Relaxed surfaces of CdF2 (Fm-3m)

Miller indices refer to the conventional cell with roughly a = 5.4 Å. A slab's termination, or an adsorbate's site, needn't be the most stable one. Unless it was free, the lattice is the bulk crystal's, which may come from another functional.

A (111) slab (3 Cd and 6 F atoms), relaxed in r2SCAN:
9
Lattice="3.8103 0 0 -1.9051 3.2998 0 0 0 22.1577" pbc="T T F"
F 1.905 1.1 7.184
Cd 0 0 7.969
F 0 2.2 8.743
F 0 0 10.302
Cd 0 2.2 11.079
F 1.905 1.1 11.855
F 0 2.2 13.415
Cd 1.905 1.1 14.189
F 0 0 14.973

A (111) slab with CO added as an adsorbate (1 C, 9 Cd, 18 F and 1 O atoms), relaxed in r2SCAN with the first 15 atoms held:
29
Lattice="0 6.5996 0 -5.7154 3.2998 0 0 0 22.1577" pbc="T T F"
F -1.905 1.1 5.934
F -3.81 4.4 5.934
F 0 4.4 5.934
Cd 0 0 6.719
Cd -1.905 3.3 6.719
Cd -3.81 6.6 6.719
F -3.81 2.2 7.493
F 0 2.2 7.493
F -1.905 5.5 7.493
F 0 0 9.052
F -1.905 3.3 9.052
F -3.81 6.6 9.052
Cd -3.81 2.2 9.829
Cd 0 2.2 9.829
Cd -1.905 5.5 9.829
F -1.906 1.101 10.617
F -3.81 4.4 10.589
F 0 4.399 10.617
F -3.813 2.253 12.165
F -5.67 5.471 12.164
F -1.948 5.475 12.161
Cd -0.001 4.399 12.934
Cd -1.907 7.7 12.934
Cd -3.807 4.402 12.958
F -1.804 3.242 13.754
F -0.11 6.536 13.765
F -3.81 6.716 13.755
C -3.847 4.367 15.411
O -3.889 4.332 16.532

A (111) slab with CO added as an adsorbate (1 C, 9 Cd, 18 F and 1 O atoms), relaxed in r2SCAN with the first 15 atoms held:
29
Lattice="0 6.5996 0 -5.7154 3.2998 0 0 0 22.1577" pbc="T T F"
F -1.905 1.1 5.934
F -3.81 4.4 5.934
F 0 4.4 5.934
Cd 0 0 6.719
Cd -1.905 3.3 6.719
Cd -3.81 6.6 6.719
F -3.81 2.2 7.493
F 0 2.2 7.493
F -1.905 5.5 7.493
F 0 0 9.052
F -1.905 3.3 9.052
F -3.81 6.6 9.052
Cd -3.81 2.2 9.829
Cd 0 2.2 9.829
Cd -1.905 5.5 9.829
F -3.81 4.401 10.605
F -5.711 7.699 10.607
F -1.91 7.699 10.608
F -3.81 2.209 12.168
F -0.008 2.195 12.16
F -1.897 5.495 12.161
Cd -3.81 4.405 12.933
Cd -5.711 7.698 12.943
Cd -1.91 7.698 12.943
F -1.898 3.301 13.729
F -3.81 6.588 13.7
F -0.006 6.601 13.729
C -3.806 2.708 15.984
O -3.807 3.802 16.258
